Relaxed point defects in Al2CO (R-3m)

Each is one defect in a periodic cell, named by the atoms that it adds and removes. Nearby atoms may have rearranged, and its site needn't be the most stable one. Unless it was free, the lattice is the bulk crystal's, which may come from another functional.

One C vacancy (Al48C23O24, charge -4), relaxed in r2SCAN:
95
Lattice="-9.1875 -5.3044 0 -9.1875 5.3044 0 3.0625 -3.5363 -9.7519" pbc="T T T"
Al -9.183 -3.547 -9.746
Al -1.516 -0.908 -9.749
Al -15.358 -3.316 -9.155
O -9.187 -5.287 -8.812
O -3.051 -5.266 -8.828
O -6.131 -5.152 -8.795
O -10.66 -2.672 -8.829
O -7.724 -2.717 -8.83
O -4.523 -2.716 -8.842
O -1.561 -2.672 -8.83
O 1.138 -2.481 -8.82
O -13.308 -2.448 -8.801
O -6.112 -0.682 -8.804
O -9.289 -0.055 -8.788
O -2.949 -0.071 -8.775
Al -6.169 0.076 -7.139
Al -6.13 -5.386 -6.959
Al -3.07 -5.292 -6.954
Al 1.779 -2.655 -6.998
Al -13.996 -2.57 -7.041
Al -10.789 -2.65 -6.961
Al -7.656 -2.647 -6.961
Al -4.601 -2.623 -6.975
Al -1.46 -2.642 -6.957
Al -9.16 0.017 -6.952
Al -9.176 -5.309 -6.93
Al -3.079 0.02 -6.941
C -12.383 -3.506 -6.197
C -9.226 -3.523 -6.174
C -6.12 -3.54 -6.196
C -3.03 -3.502 -6.195
C -10.724 -0.871 -6.179
C -7.64 -0.866 -6.152
C -1.53 -0.87 -6.152
C -4.634 -0.832 -6.174
C -9.081 1.786 -6.176
C -7.67 -6.169 -6.069
C -13.762 -0.836 -6.078
Al -4.603 -4.415 -4.89
Al -12.296 -1.766 -4.91
Al -9.198 -1.771 -4.891
Al -3.044 -1.767 -4.889
Al 0.045 -1.773 -4.873
Al -6.129 -1.73 -4.938
Al -10.732 0.867 -4.872
Al -7.679 0.873 -4.855
Al -4.576 0.885 -4.867
Al -10.699 -4.437 -4.832
Al -7.643 -4.428 -4.849
Al -15.324 -1.716 -4.786
C -6.125 -5.291 -3.557
C -10.732 -2.658 -3.627
C -7.649 -2.656 -3.622
C -1.528 -2.664 -3.62
C -13.795 -2.634 -3.568
C -4.569 -2.641 -3.621
C -12.244 0.008 -3.577
C -9.193 -0.033 -3.604
C -6.126 0.002 -3.595
C -3.061 0.009 -3.595
C -7.674 2.651 -3.562
C -9.196 -5.299 -3.516
Al -12.26 -3.518 -2.821
Al -9.187 -3.504 -2.764
Al -6.105 -3.506 -2.834
Al -13.77 -0.867 -2.783
Al -10.73 -0.903 -2.805
Al -7.652 -0.903 -2.81
Al -4.59 -0.885 -2.815
Al -1.546 -0.909 -2.754
Al -9.201 1.74 -2.835
Al -12.242 1.772 -2.805
Al -6.134 1.769 -2.802
Al -16.845 -0.887 -2.716
O -12.336 -3.487 -0.992
O -6.016 -3.463 -1.007
O -9.196 -3.036 -1.021
O -16.422 -1.143 -0.988
O -1.922 -1.14 -1.006
O -9.206 1.597 -1.029
O -13.72 -0.88 -0.916
O -10.776 -0.86 -0.94
O -7.606 -0.856 -0.946
O -4.638 -0.877 -0.939
O -12.267 1.715 -0.937
O -6.096 1.704 -0.935
Al -10.721 -2.623 -0.001
Al -7.644 -2.641 -0.013
Al -15.27 -0.038 -0.014
Al -9.187 0.002 -0.003
Al -6.12 -0.014 -0.002
Al -3.094 -0.043 -0.022
Al -13.782 2.634 -0.002
Al -10.72 2.602 -0.034
Al -7.634 2.607 -0.026

One C vacancy (Al48C23O24, charge +2), loosely relaxed in r2SCAN:
95
Lattice="-9.1875 -5.3044 0 -9.1875 5.3044 0 3.0625 -3.5363 -9.7519" pbc="T T T"
Al -9.184 -3.537 -9.744
Al -3.062 -3.532 -9.749
Al -10.726 -0.889 -9.749
O -13.792 -2.665 -8.852
O 1.54 -2.655 -8.851
O -9.175 -5.311 -8.826
O -6.12 -5.295 -8.84
O -3.072 -5.311 -8.825
O -10.727 -2.665 -8.829
O -1.524 -2.656 -8.832
O -7.65 -2.638 -8.829
O -4.588 -2.638 -8.831
O -9.198 -0.001 -8.839
O -6.125 0.014 -8.845
O -3.056 -0.009 -8.841
Al -9.169 -5.314 -6.952
Al -6.122 -5.282 -6.969
Al -3.078 -5.316 -6.951
Al -13.814 -2.675 -6.989
Al -10.737 -2.659 -6.954
Al -1.512 -2.657 -6.955
Al 1.564 -2.67 -6.989
Al -7.651 -2.628 -6.952
Al -4.595 -2.63 -6.954
Al -9.206 -0.009 -6.967
Al -6.123 0.047 -6.985
Al -3.041 -0.012 -6.968
C -7.616 -6.226 -6.171
C -12.3 -3.552 -6.172
C -9.19 -3.535 -6.169
C -6.123 -3.522 -6.163
C -3.057 -3.533 -6.169
C -13.819 -0.925 -6.171
C -10.73 -0.889 -6.163
C -1.516 -0.889 -6.162
C -7.642 -0.827 -6.17
C -4.605 -0.83 -6.171
C -9.135 1.757 -6.172
Al -10.686 -4.439 -4.857
Al -7.65 -4.386 -4.854
Al -4.595 -4.386 -4.852
Al -12.257 -1.775 -4.882
Al -9.22 -1.783 -4.855
Al -6.123 -1.759 -4.881
Al -3.028 -1.787 -4.855
Al 0.009 -1.774 -4.885
Al -10.748 0.865 -4.853
Al -15.308 -1.584 -4.782
Al -7.818 0.79 -4.784
Al -4.428 0.788 -4.786
C -9.18 -5.306 -3.59
C -6.122 -5.289 -3.551
C -13.787 -2.658 -3.645
C -10.721 -2.658 -3.59
C -4.589 -2.651 -3.589
C -1.527 -2.661 -3.589
C -7.656 -2.648 -3.591
C -12.255 -0.002 -3.593
C -9.202 -0.011 -3.55
C -6.124 0.005 -3.649
C -3.047 -0.012 -3.552
C -7.646 2.644 -3.647
Al -12.241 -3.528 -2.793
Al -9.185 -3.535 -2.797
Al -6.124 -3.517 -2.79
Al -16.854 -0.883 -2.796
Al -13.765 -0.883 -2.79
Al -10.736 -0.894 -2.79
Al -7.65 -0.896 -2.791
Al -4.599 -0.898 -2.792
Al -1.514 -0.896 -2.797
Al -12.249 1.765 -2.791
Al -9.194 1.777 -2.792
Al -6.123 1.764 -2.845
O -12.255 -3.531 -0.926
O -9.185 -3.528 -0.927
O -6.125 -3.536 -0.919
O -16.839 -0.896 -0.933
O -13.769 -0.897 -0.925
O -10.72 -0.875 -0.918
O -7.644 -0.873 -0.925
O -4.61 -0.883 -0.925
O -1.536 -0.887 -0.928
O -12.253 1.765 -0.917
O -9.177 1.781 -0.925
O -6.118 1.764 -0.948
Al -9.191 -5.305 -0.029
Al -10.715 -2.643 -0.007
Al -7.655 -2.646 -0.007
Al -15.307 -0.007 -0.012
Al -9.184 0.009 -0.003
Al -3.069 -0.005 -0.015
Al -4.59 2.647 -0.002
Al -10.724 2.655 -0.004
Al -7.645 2.65 -0.01

One C vacancy (Al48C23O24, charge -2), loosely relaxed in r2SCAN:
95
Lattice="-9.1875 -5.3044 0 -9.1875 5.3044 0 3.0625 -3.5363 -9.7519" pbc="T T T"
Al -9.197 -3.546 -9.746
Al -6.123 -8.381 -9.023
O -4.525 -2.731 -8.855
O -13.485 -2.509 -8.882
O 1.239 -2.514 -8.885
O -9.199 -5.286 -8.813
O -3.044 -5.279 -8.829
O -6.12 -5.194 -8.836
O -10.705 -2.666 -8.835
O -7.723 -2.734 -8.846
O -1.542 -2.663 -8.84
O -6.122 -0.65 -8.836
O -2.982 -0.052 -8.808
O -9.263 -0.046 -8.813
Al -6.124 0.07 -7.165
Al -6.13 -5.386 -6.97
Al -14.015 -2.573 -6.974
Al -10.782 -2.643 -6.956
Al -7.658 -2.643 -6.97
Al -4.589 -2.633 -6.982
Al -1.461 -2.637 -6.96
Al 1.762 -2.584 -6.969
Al -9.169 0.012 -6.962
Al -3.069 0.025 -6.956
Al -9.184 -5.289 -6.925
Al -3.066 -5.289 -6.948
C -12.374 -3.496 -6.202
C -9.225 -3.51 -6.164
C -6.122 -3.539 -6.2
C -3.021 -3.503 -6.191
C -10.721 -0.869 -6.172
C -7.626 -0.85 -6.184
C -1.529 -0.864 -6.153
C -4.613 -0.841 -6.188
C -9.065 1.799 -6.207
C -7.68 -6.141 -6.057
C -13.761 -0.829 -6.078
Al -6.114 -1.727 -4.96
Al -4.6 -4.404 -4.893
Al -12.288 -1.754 -4.906
Al -9.201 -1.782 -4.88
Al -3.038 -1.767 -4.891
Al 0.03 -1.76 -4.868
Al -10.731 0.87 -4.875
Al -7.687 0.851 -4.88
Al -4.551 0.858 -4.877
Al -10.693 -4.436 -4.823
Al -7.653 -4.415 -4.844
Al -15.326 -1.67 -4.777
C -10.714 -2.667 -3.579
C -7.669 -2.67 -3.584
C -1.524 -2.663 -3.612
C -13.796 -2.637 -3.601
C -4.576 -2.648 -3.626
C -12.239 0.003 -3.576
C -9.184 -0.03 -3.626
C -6.12 0.001 -3.625
C -3.061 0.003 -3.586
C -7.658 2.651 -3.585
C -9.2 -5.312 -3.508
C -6.13 -5.296 -3.536
Al -12.267 -3.52 -2.821
Al -6.105 -3.51 -2.825
Al -13.766 -0.869 -2.791
Al -10.718 -0.894 -2.816
Al -7.647 -0.9 -2.833
Al -4.594 -0.893 -2.825
Al -1.547 -0.911 -2.751
Al -9.19 1.735 -2.845
Al -12.243 1.768 -2.813
Al -6.128 1.763 -2.826
Al -9.19 -3.55 -2.731
Al -16.853 -0.893 -2.723
O -12.334 -3.469 -0.988
O -6.038 -3.463 -0.987
O -7.62 -0.905 -0.966
O -9.193 1.591 -1.037
O -6.111 1.73 -0.95
O -16.657 -1.028 -0.912
O -1.73 -1.038 -0.934
O -13.751 -0.883 -0.924
O -10.746 -0.912 -0.949
O -4.615 -0.879 -0.945
O -12.263 1.735 -0.939
O -9.183 -3.464 -0.812
Al -10.775 -2.608 -0.009
Al -7.594 -2.603 -0.016
Al -15.292 -0.045 -0.022
Al -9.186 -0.002 -0.006
Al -6.109 -0.007 -0.005
Al -3.078 -0.048 -0.026
Al -13.775 2.634 -0.005
Al -10.715 2.601 -0.033
Al -7.656 2.599 -0.034
Al -4.595 2.632 -0.003

One C vacancy (Al48C23O24, charge -3, atomic moments summing to 0.5 μB), relaxed in r2SCAN:
95
Lattice="-9.1875 -5.3044 0 -9.1875 5.3044 0 3.0625 -3.5363 -9.7519" pbc="T T T"
Al -9.194 -3.548 -9.745
Al -15.315 -3.201 -9.063
O -13.468 -2.498 -8.876
O 1.225 -2.506 -8.875
O -9.19 -5.288 -8.812
O -3.053 -5.279 -8.831
O -6.121 -5.169 -8.811
O -10.703 -2.668 -8.831
O -7.728 -2.726 -8.837
O -4.524 -2.722 -8.85
O -1.541 -2.666 -8.835
O -6.121 -0.657 -8.824
O -9.279 -0.053 -8.797
O -2.964 -0.062 -8.786
Al -6.137 0.073 -7.149
Al -6.129 -5.382 -6.961
Al -3.067 -5.288 -6.951
Al -14.015 -2.582 -6.98
Al -10.788 -2.644 -6.955
Al -7.657 -2.642 -6.963
Al -4.594 -2.628 -6.978
Al -1.458 -2.637 -6.958
Al 1.773 -2.615 -6.969
Al -9.164 0.014 -6.956
Al -9.18 -5.296 -6.926
Al -3.077 0.023 -6.945
C -12.378 -3.499 -6.2
C -9.227 -3.513 -6.169
C -6.121 -3.535 -6.197
C -3.023 -3.501 -6.196
C -10.724 -0.868 -6.174
C -7.631 -0.857 -6.165
C -1.528 -0.865 -6.151
C -4.621 -0.843 -6.174
C -9.07 1.794 -6.197
C -7.677 -6.147 -6.06
C -13.757 -0.827 -6.08
Al -4.603 -4.408 -4.891
Al -12.293 -1.757 -4.905
Al -9.199 -1.776 -4.887
Al -3.043 -1.766 -4.894
Al 0.04 -1.765 -4.87
Al -6.121 -1.73 -4.947
Al -10.733 0.87 -4.875
Al -7.684 0.865 -4.869
Al -4.56 0.872 -4.867
Al -10.691 -4.438 -4.823
Al -7.647 -4.42 -4.846
Al -15.321 -1.696 -4.779
C -10.721 -2.664 -3.602
C -7.66 -2.661 -3.603
C -1.525 -2.667 -3.623
C -13.794 -2.635 -3.578
C -4.571 -2.643 -3.62
C -12.241 0.006 -3.577
C -9.191 -0.032 -3.617
C -6.122 0.005 -3.613
C -3.058 0.007 -3.593
C -7.664 2.648 -3.574
C -9.196 -5.305 -3.501
C -6.125 -5.289 -3.549
Al -12.262 -3.52 -2.819
Al -6.105 -3.506 -2.829
Al -13.768 -0.867 -2.787
Al -10.725 -0.899 -2.813
Al -7.65 -0.898 -2.826
Al -4.59 -0.886 -2.822
Al -1.548 -0.916 -2.756
Al -9.195 1.736 -2.842
Al -12.242 1.772 -2.809
Al -6.129 1.767 -2.811
Al -9.187 -3.523 -2.741
Al -16.842 -0.893 -2.725
O -12.332 -3.477 -0.988
O -6.033 -3.461 -0.994
O -16.512 -1.102 -0.964
O -1.859 -1.112 -0.988
O -7.614 -0.879 -0.959
O -9.201 1.591 -1.035
O -9.186 -3.252 -0.909
O -13.734 -0.881 -0.919
O -10.757 -0.888 -0.945
O -4.633 -0.877 -0.943
O -12.27 1.718 -0.936
O -6.101 1.714 -0.939
Al -10.745 -2.609 -0.014
Al -7.62 -2.606 -0.028
Al -15.286 -0.047 -0.019
Al -9.188 0.003 -0.001
Al -6.112 -0.009 -0.004
Al -3.079 -0.049 -0.03
Al -13.779 2.636 -0.006
Al -10.72 2.603 -0.038
Al -7.646 2.606 -0.031
Al -4.586 2.63 0

One C vacancy (Al48C23O24, charge -1, atomic moments summing to 0.4 μB), loosely relaxed in r2SCAN:
95
Lattice="-9.1875 -5.3044 0 -9.1875 5.3044 0 3.0625 -3.5363 -9.7519" pbc="T T T"
Al -9.188 -3.541 -9.74
Al -3.057 -3.538 -9.743
Al -6.125 1.798 -9.464
O -13.584 -2.543 -8.886
O 1.345 -2.548 -8.889
O -6.12 -0.3 -8.893
O -9.196 -5.289 -8.824
O -6.125 -5.267 -8.835
O -3.049 -5.282 -8.832
O -10.701 -2.651 -8.834
O -7.68 -2.688 -8.834
O -4.571 -2.683 -8.837
O -1.544 -2.65 -8.835
O -9.214 -0.022 -8.833
O -3.031 -0.022 -8.832
Al -6.146 0.118 -7.052
Al -6.127 -5.349 -6.952
Al -14.005 -2.655 -7.016
Al 1.772 -2.699 -7.012
Al -10.772 -2.648 -6.952
Al -4.595 -2.63 -6.955
Al -1.473 -2.643 -6.951
Al -9.163 0.012 -6.958
Al -3.079 0.018 -6.957
Al -9.177 -5.31 -6.938
Al -3.066 -5.298 -6.949
Al -7.657 -2.646 -6.95
C -12.365 -3.51 -6.199
C -9.219 -3.527 -6.174
C -6.122 -3.54 -6.182
C -3.03 -3.51 -6.183
C -10.716 -0.873 -6.177
C -7.633 -0.862 -6.164
C -1.535 -0.87 -6.164
C -4.627 -0.836 -6.179
C -9.081 1.789 -6.191
C -7.658 -6.197 -6.121
C -13.774 -0.869 -6.124
Al -7.653 -4.427 -4.854
Al -4.594 -4.415 -4.881
Al -12.299 -1.772 -4.914
Al -9.203 -1.78 -4.875
Al -3.034 -1.765 -4.876
Al 0.048 -1.775 -4.889
Al -6.123 -1.737 -4.922
Al -10.723 0.864 -4.873
Al -10.699 -4.442 -4.846
Al -15.322 -1.708 -4.809
Al -7.687 0.857 -4.843
Al -4.562 0.867 -4.843
C -9.189 -5.305 -3.564
C -10.717 -2.666 -3.591
C -7.661 -2.666 -3.587
C -1.524 -2.653 -3.589
C -13.79 -2.644 -3.587
C -4.578 -2.649 -3.616
C -12.245 0.002 -3.584
C -9.188 -0.021 -3.598
C -6.124 -0.006 -3.587
C -3.055 -0.002 -3.568
C -7.661 2.66 -3.553
C -6.133 -5.306 -3.542
Al -12.258 -3.521 -2.81
Al -9.188 -3.545 -2.768
Al -6.108 -3.518 -2.82
Al -13.769 -0.876 -2.794
Al -10.725 -0.898 -2.813
Al -7.653 -0.904 -2.808
Al -4.592 -0.895 -2.807
Al -1.518 -0.89 -2.768
Al -9.194 1.748 -2.815
Al -12.244 1.769 -2.813
Al -6.127 1.766 -2.813
Al -16.865 -0.876 -2.742
O -12.318 -3.49 -0.963
O -6.048 -3.481 -0.967
O -9.192 1.65 -0.977
O -9.183 -3.521 -0.877
O -16.841 -0.89 -0.861
O -13.775 -0.872 -0.92
O -10.733 -0.902 -0.932
O -7.643 -0.897 -0.933
O -4.588 -0.873 -0.928
O -1.537 -0.903 -0.877
O -12.24 1.761 -0.931
O -6.13 1.757 -0.932
Al -10.741 -2.644 -0.005
Al -7.628 -2.641 -0.01
Al -15.292 0.012 -0.008
Al -9.188 -0.02 -0.005
Al -3.075 0.008 -0.008
Al -10.714 2.612 -0.019
Al -7.658 2.611 -0.021
Al -13.77 2.656 0
Al -4.599 2.654 0

One interstitial O atom (Al48C24O25, charge -2), loosely relaxed in r2SCAN:
97
Lattice="-9.1875 -5.3044 0 -9.1875 5.3044 0 3.0625 -3.5363 -9.7519" pbc="T T T"
Al -4.575 -6.281 -9.728
Al -10.632 -6.172 -9.719
Al -9.19 -3.532 -9.746
Al -6.187 -3.469 -9.72
Al 0.065 -3.456 -9.722
Al -10.741 -0.969 -9.731
Al -4.683 -0.872 -9.708
Al -6.127 1.769 -9.74
O -3.064 -5.774 -8.836
O -6.121 -5.313 -8.829
O -9.128 -5.227 -8.84
O -13.812 -2.734 -8.829
O -10.703 -2.728 -8.838
O -7.745 -2.632 -8.835
O 1.628 -2.624 -8.832
O -5.058 -2.396 -8.781
O -1.038 -2.366 -8.778
O -9.176 0.002 -8.832
O -3.085 0 -8.827
O -6.186 0.066 -8.828
O -3.04 -3.487 -8.19
Al -9.195 -5.307 -6.96
Al -3.062 -5.15 -7.033
Al -4.477 -2.715 -7.017
Al -1.654 -2.711 -7.03
Al -10.72 -2.64 -6.955
Al -7.644 -2.648 -6.951
Al -6.116 -5.3 -6.944
Al 1.517 -2.652 -6.948
Al -13.78 -2.647 -6.944
Al -9.195 0.013 -6.946
Al -6.122 -0.005 -6.941
Al -3.07 -0.006 -6.94
C -7.662 -6.186 -6.176
C -12.248 -3.53 -6.172
C -9.185 -3.532 -6.176
C -6.104 -3.533 -6.177
C -13.76 -0.862 -6.191
C -10.738 -0.855 -6.197
C -7.658 -0.878 -6.164
C -4.589 -0.9 -6.166
C -1.543 -0.896 -6.185
C -9.218 1.778 -6.177
C -6.129 1.772 -6.157
C -3.075 -3.536 -5.808
Al -10.716 -4.42 -4.899
Al -7.652 -4.427 -4.896
Al -4.584 -4.423 -4.855
Al -15.316 -1.767 -4.88
Al -9.186 -1.758 -4.892
Al -6.081 -1.794 -4.897
Al -0.058 -1.785 -4.918
Al -12.242 -1.706 -4.921
Al -10.741 0.898 -4.859
Al -7.669 0.89 -4.873
Al -4.589 0.883 -4.87
Al -3.064 -1.781 -4.848
C -9.189 -5.3 -3.599
C -6.128 -5.329 -3.599
C -13.786 -2.662 -3.593
C -7.652 -2.651 -3.599
C -10.693 -2.64 -3.627
C -9.185 0.008 -3.577
C -6.125 0.005 -3.562
C -3.067 0.009 -3.574
C -7.657 2.641 -3.588
C -4.63 -2.632 -3.495
C -1.53 -2.622 -3.53
C -12.254 -0.032 -3.498
Al -6.143 -3.565 -2.812
Al -12.222 -3.506 -2.845
Al -9.178 -3.531 -2.83
Al -16.857 -0.898 -2.826
Al -13.789 -0.909 -2.795
Al -10.706 -0.89 -2.799
Al -7.658 -0.888 -2.814
Al -4.594 -0.869 -2.778
Al -1.53 -0.862 -2.798
Al -12.262 1.773 -2.811
Al -9.204 1.788 -2.81
Al -6.127 1.774 -2.799
O -6.153 -3.696 -0.98
O -12.12 -3.451 -1.002
O -9.298 1.831 -0.975
O -9.146 -3.529 -0.941
O -16.872 -0.925 -0.933
O -13.792 -0.932 -0.914
O -10.675 -0.858 -0.919
O -7.631 -0.865 -0.886
O -4.605 -0.834 -0.861
O -1.55 -0.831 -0.918
O -6.12 1.725 -0.869
O -12.291 1.776 -0.92
Al -6.131 -0.028 -0.171
Al -10.676 -2.625 -0.006
Al -15.326 -0.053 -0.007
Al -10.757 2.679 -0.007

One interstitial C atom (Al48C25O24, charge +2), loosely relaxed in r2SCAN:
97
Lattice="-9.1875 -5.3044 0 -9.1875 5.3044 0 3.0625 -3.5363 -9.7519" pbc="T T T"
Al -7.727 -6.143 -9.742
Al -4.526 -6.15 -9.747
Al -6.122 -3.563 -9.739
Al -12.175 -3.497 -9.75
Al -9.182 -3.535 -9.719
Al -3.063 -3.533 -9.724
Al -0.071 -3.49 -9.747
Al -7.656 -0.958 -9.747
Al -10.693 -0.869 -9.739
Al -1.56 -0.867 -9.741
O -6.123 -5.289 -8.816
O -3.029 -5.258 -8.813
O -9.224 -5.249 -8.801
O -10.657 -2.653 -8.806
O -7.675 -2.704 -8.805
O -4.565 -2.705 -8.809
O -1.598 -2.64 -8.809
O -13.428 -2.454 -8.837
O 1.148 -2.426 -8.825
O -6.12 -0.415 -8.837
O -9.204 -0.001 -8.819
O -3.051 -0.007 -8.818
C -6.137 1.766 -7.763
Al -6.122 -0.284 -7.051
Al -6.128 -5.276 -6.951
Al -13.543 -2.513 -7.046
Al 1.285 -2.509 -7.04
Al -9.209 -0.012 -6.956
Al -3.037 -0.008 -6.952
Al -9.198 -5.281 -6.923
Al -3.054 -5.284 -6.94
Al -10.697 -2.653 -6.93
Al -7.668 -2.669 -6.927
Al -4.578 -2.666 -6.931
Al -1.551 -2.65 -6.931
C -6.13 1.769 -6.474
C -7.638 -6.184 -6.124
C -12.259 -3.551 -6.131
C -9.189 -3.534 -6.109
C -6.123 -3.52 -6.137
C -3.056 -3.535 -6.123
C -13.803 -0.877 -6.142
C -10.732 -0.889 -6.15
C -7.666 -0.865 -6.141
C -4.578 -0.862 -6.138
C -1.52 -0.888 -6.136
C -9.179 1.75 -6.128
Al -10.7 -4.428 -4.817
Al -7.664 -4.407 -4.813
Al -4.585 -4.402 -4.841
Al -12.23 -1.75 -4.834
Al -9.2 -1.785 -4.829
Al -6.12 -1.794 -4.826
Al -3.044 -1.777 -4.828
Al -0.025 -1.754 -4.804
Al -15.319 -1.618 -4.778
Al -7.777 0.805 -4.793
Al -4.47 0.813 -4.793
Al -10.734 0.87 -4.843
C -13.804 -2.651 -3.654
C -4.582 -2.645 -3.581
C -12.252 -0.003 -3.565
C -9.199 -0.024 -3.573
C -6.124 0.008 -3.635
C -7.653 2.648 -3.616
C -9.188 -5.309 -3.535
C -6.134 -5.294 -3.535
C -10.718 -2.66 -3.547
C -7.658 -2.659 -3.544
C -1.526 -2.649 -3.544
C -3.046 -0.005 -3.537
Al -12.272 -3.517 -2.791
Al -6.103 -3.519 -2.78
Al -13.779 -0.885 -2.781
Al -10.726 -0.89 -2.772
Al -7.651 -0.891 -2.782
Al -4.595 -0.887 -2.781
Al -9.19 1.747 -2.79
Al -12.249 1.768 -2.776
Al -6.128 1.768 -2.818
Al -9.189 -3.542 -2.742
Al -16.855 -0.888 -2.746
Al -1.524 -0.886 -2.735
O -12.369 -3.464 -0.968
O -6.014 -3.482 -0.955
O -9.174 1.649 -0.965
O -13.791 -0.87 -0.92
O -10.728 -0.899 -0.91
O -7.634 -0.9 -0.92
O -4.591 -0.855 -0.92
O -12.224 1.77 -0.909
O -6.149 1.771 -0.936
O -9.188 -3.576 -0.832
O -16.878 -0.877 -0.844
O -1.497 -0.856 -0.828
Al -18.362 -0.001 -0.014
Al -7.651 2.572 0

One interstitial C atom (Al48C25O24, charge +4), loosely relaxed in r2SCAN:
97
Lattice="-9.1875 -5.3044 0 -9.1875 5.3044 0 3.0625 -3.5363 -9.7519" pbc="T T T"
Al -4.604 -6.18 -9.749
Al -1.524 -6.182 -9.746
Al -15.298 -3.529 -9.738
Al -9.2 -3.536 -9.738
Al -7.655 -0.898 -9.746
O -4.651 -2.679 -8.896
O -1.479 -2.687 -8.897
O -3.068 0.062 -8.902
O -9.223 -5.327 -8.829
O -6.149 -5.31 -8.828
O -3.066 -5.266 -8.826
O -7.672 -2.672 -8.825
O 1.546 -2.676 -8.823
O -13.771 -2.631 -8.822
O -10.73 -2.631 -8.823
O -9.165 -0.006 -8.83
O -6.091 -0.019 -8.829
Al -4.827 -2.782 -7.105
Al -1.304 -2.786 -7.105
Al -3.066 0.271 -7.108
Al -9.246 -5.337 -6.976
Al -6.188 -5.338 -6.956
Al -3.065 -5.239 -6.973
Al -7.714 -2.688 -6.957
Al 1.588 -2.689 -6.954
Al -13.778 -2.583 -6.953
Al -10.722 -2.583 -6.955
Al -9.126 -0.032 -6.956
Al -6.069 -0.029 -6.976
C -3.066 -1.76 -6.46
C -3.066 -3.271 -6.406
C -4.37 -1.009 -6.389
C -1.762 -1.011 -6.407
C -7.727 -6.227 -6.166
C -9.252 -3.572 -6.172
C -7.588 -0.921 -6.169
C -13.782 -0.807 -6.164
C -10.72 -0.804 -6.17
C -6.06 1.733 -6.165
C -6.192 -3.574 -6.125
C -12.25 -3.459 -6.12
C -9.123 1.731 -6.121
Al -7.7 -4.443 -4.868
Al -12.247 -1.72 -4.869
Al -7.616 0.858 -4.867
Al -4.714 -4.47 -4.807
Al -10.729 -4.295 -4.811
Al -15.312 -1.77 -4.82
Al -9.188 -1.775 -4.822
Al -6.226 -1.85 -4.815
Al 0.101 -1.849 -4.811
Al -10.604 0.829 -4.807
Al -4.577 1.009 -4.81
Al -3.064 -1.772 -4.471
C -9.196 -5.308 -3.644
C -6.134 -5.313 -3.563
C -7.666 -2.666 -3.575
C -4.6 -2.664 -3.592
C -1.53 -2.66 -3.593
C -13.779 -2.645 -3.561
C -10.715 -2.644 -3.573
C -12.248 0.002 -3.64
C -9.181 -0.011 -3.564
C -6.123 -0.005 -3.632
C -3.061 0.003 -3.58
C -7.65 2.644 -3.563
Al -12.242 -3.514 -2.773
Al -9.187 -3.541 -2.778
Al -6.146 -3.546 -2.77
Al -16.852 -0.878 -2.787
Al -13.774 -0.882 -2.784
Al -10.727 -0.891 -2.781
Al -7.658 -0.893 -2.788
Al -4.643 -0.864 -2.775
Al -1.478 -0.861 -2.77
Al -12.252 1.705 -2.764
Al -9.177 1.755 -2.775
Al -6.126 1.765 -2.784
O -12.223 -3.54 -0.931
O -9.186 -3.544 -0.92
O -6.123 -3.514 -0.919
O -16.868 -0.856 -0.937
O -13.759 -0.86 -0.934
O -10.741 -0.891 -0.922
O -7.661 -0.902 -0.936
O -4.59 -0.907 -0.938
O -1.512 -0.89 -0.925
O -12.251 1.762 -0.92
O -9.219 1.774 -0.933
O -6.126 1.761 -0.918
Al -10.719 -2.667 0.001
Al -13.77 -2.648 -0.038
Al -15.313 0.038 -0.05
Al -9.222 -0.02 -0.049
Al -6.13 -0.013 -0.025
Al -3.03 -0.02 -0.044
Al -7.671 2.662 -0.041
